Relaxed surfaces of Rb2Sn2O3 (I213)

Miller indices refer to the conventional cell with roughly a = 8.6 Å. A slab's termination, or an adsorbate's site, needn't be the most stable one. Unless it was free, the lattice is the bulk crystal's, which may come from another functional.

A (201) slab (36 O, 24 Rb and 24 Sn atoms), relaxed in r2SCAN with the first 36 atoms held:
84
Lattice="8.6629 0 0 0 19.3708 0 0 0 27.629" pbc="T T F"
Sn 2.047 8.664 11.718
Sn 6.616 8.877 11.824
O 2.166 3.85 11.865
O 6.497 3.899 11.89
O 0 8.705 11.902
Sn 2.285 18.242 11.931
O 4.331 18.415 11.853
Sn 6.378 18.456 12.037
O 6.525 0.969 12.846
Rb 0.017 5.804 12.823
O 6.47 10.654 12.846
Rb 4.314 15.52 12.838
Rb 4.314 5.788 12.854
Rb 0.017 15.504 12.869
Sn 6.378 2.852 13.655
O 4.331 2.893 13.839
Sn 2.285 3.065 13.761
O 0 12.603 13.79
O 6.497 17.409 13.802
O 2.166 17.458 13.827
Sn 6.616 12.431 13.868
Sn 2.047 12.644 13.974
O 2.138 4.843 14.783
Rb 4.349 9.693 14.806
Rb 8.646 9.709 14.775
O 2.193 14.528 14.783
Rb 8.646 19.348 14.791
Rb 4.349 19.363 14.76
Sn 2.047 16.412 15.592
O 4.331 6.792 15.727
O 2.166 11.598 15.739
Sn 6.616 16.625 15.698
Sn 2.285 6.62 15.805
O 6.497 11.647 15.764
O 0 16.453 15.776
Sn 6.378 6.833 15.911
Sn 6.815 1.76 7.499
Sn 6.319 10.78 8.141
O 6.829 0.047 8.398
O 4.087 15.394 8.398
Rb 4.468 18.035 8.84
O 5.895 12.509 8.925
Rb 8.436 17.348 9.014
Rb 0.114 7.823 9.07
Rb 4.131 7.799 9.052
O 6.559 2.859 9.159
Sn 5.638 14.519 9.429
Sn 2.523 14.818 9.618
O 6.563 9.705 9.822
Sn 6.616 4.73 9.989
O 8.624 5.006 10.049
O 2.18 9.615 9.99
Sn 1.999 4.868 10.08
O 4.099 14.042 10.69
O 2.163 16.553 10.75
Rb 0.126 11.58 10.844
Rb 8.55 1.939 10.917
Rb 4.417 2.008 10.921
O 2.253 6.754 10.864
Rb 4.19 11.413 11.026
Rb 8.522 4.083 16.603
Rb 0.086 13.489 16.708
Rb 4.219 13.558 16.712
Rb 4.457 3.917 16.785
O 6.584 8.742 16.765
O 8.431 1.454 16.939
O 6.494 18.314 16.879
Sn 6.33 10.628 17.549
O 6.511 5.881 17.639
O 4.293 10.49 17.58
Sn 2.285 10.767 17.64
O 2.232 5.792 17.807
Sn 6.855 0.679 18.011
Sn 1.307 0.977 18.2
O 2.227 12.638 18.47
Rb 4.445 7.673 18.559
Rb 8.462 7.698 18.577
Rb 4.105 17.519 18.615
O 1.564 2.988 18.704
Rb 0.136 16.833 18.79
O 8.418 0.103 19.231
O 2.497 15.45 19.231
Sn 1.987 4.716 19.488
Sn 2.483 13.737 20.131

A (310) slab (48 O, 32 Rb and 32 Sn atoms), relaxed in r2SCAN with the first 38 atoms held:
112
Lattice="14.3658 0 0 5.2239 16.5195 0 0 0 26.8578" pbc="T T F"
Sn 7.219 4.407 11.525
Sn 9.831 12.666 11.525
O 9.15 3.921 12.033
O 11.762 12.181 12.033
O 2.604 5.962 12.059
O 10.44 8.056 12.085
O 5.216 14.222 12.059
O 13.052 16.316 12.085
Sn 12.299 7.343 12.593
Sn 14.911 15.603 12.593
Rb 3.934 3.317 12.766
Sn 10.993 3.463 12.819
O 11.779 5.361 12.753
Rb 5.198 7.424 12.755
Rb 6.546 11.577 12.766
Sn 13.605 11.723 12.819
O 14.391 13.621 12.753
Rb 7.81 15.684 12.755
O 6.538 4.775 13.429
O 9.15 13.035 13.429
Sn 2.139 6.263 14.038
Sn 4.75 14.523 14.038
O 14.341 0.008 14.105
Rb 7.831 2.085 14.092
Rb 9.158 6.172 14.103
O 16.953 8.268 14.105
Rb 10.443 10.344 14.092
Rb 11.769 14.431 14.103
Sn 0.689 1.929 14.264
Sn 3.301 10.188 14.264
O 2.62 1.443 14.773
O 10.44 3.484 14.799
O 3.91 5.578 14.825
O 5.232 9.703 14.773
O 13.052 11.744 14.799
O 6.522 13.838 14.825
Sn 5.769 4.865 15.333
Sn 8.381 13.125 15.333
Sn 13.971 3.387 7.856
Sn 15.842 11.498 7.912
O 2.842 1.59 8.352
Rb 9.063 15.652 8.501
Rb 5.203 2.627 8.601
O 13.144 4.971 8.798
Sn 13.804 6.93 8.78
Rb 6.702 6.99 8.837
Rb 7.989 10.988 8.767
Sn 16.376 15.13 8.781
O 15.531 13.157 8.876
Sn 4.288 9.65 9.171
O 6.348 0.164 9.436
O 8.882 8.451 9.426
O 16.873 10.532 9.377
O 14.313 2.361 9.507
O 15.655 6.523 9.494
O 18.172 14.601 9.506
Rb 8.9 1.441 9.95
Sn 1.83 1.54 10.017
Rb 10.557 5.838 9.999
Rb 11.569 9.726 10.002
Rb 13.016 14.224 10.006
Sn 3.116 5.979 10.072
O 4.015 7.947 10.128
Sn 5.712 14.197 10.053
O 6.601 16.017 10.076
O 15.577 15.586 10.626
O 12.994 7.343 10.668
Rb 13.089 0.421 11.309
O 6.492 2.532 11.313
O 9.094 10.753 11.346
Sn 5.98 0.476 11.36
Rb 14.328 4.534 11.397
Sn 8.602 8.718 11.386
Rb 15.68 8.687 11.391
Rb 16.928 12.852 11.402
Rb 11.813 0.797 15.468
Sn 4.509 0.931 15.511
Rb 13.08 4.927 15.461
Rb 14.4 9.093 15.46
Sn 7.13 9.192 15.454
O 7.884 11.137 15.514
O 5.28 2.914 15.55
Rb 15.632 13.281 15.554
O 14.48 2.311 16.223
O 17.119 10.573 16.199
O 10.432 5.926 16.731
Sn 10.033 3.79 16.786
Rb 4 7.953 16.815
Rb 5.266 11.756 16.831
Sn 12.628 12.012 16.806
O 12.947 14.008 16.779
Rb 2.685 3.387 16.922
Sn 13.737 15.95 16.855
Rb 6.572 16.246 16.892
O 14.432 11.247 17.34
O 4.013 0.897 17.431
O 11.831 3.186 17.373
O 6.758 9.108 17.416
O 15.743 15.535 17.368
O 13.17 7.166 17.463
Sn 11.204 7.467 17.683
Rb 7.715 6.66 18.009
O 15.771 8.554 17.962
O 12.982 0.466 18.082
Sn 13.586 2.447 18.093
Sn 16.197 10.649 18.061
Rb 8.92 10.686 18.092
Rb 6.379 2.252 18.265
Rb 10.693 15.127 18.351
O 7.695 0.039 18.515
Sn 14.588 7.321 18.906
Sn 16.624 16.174 19.02
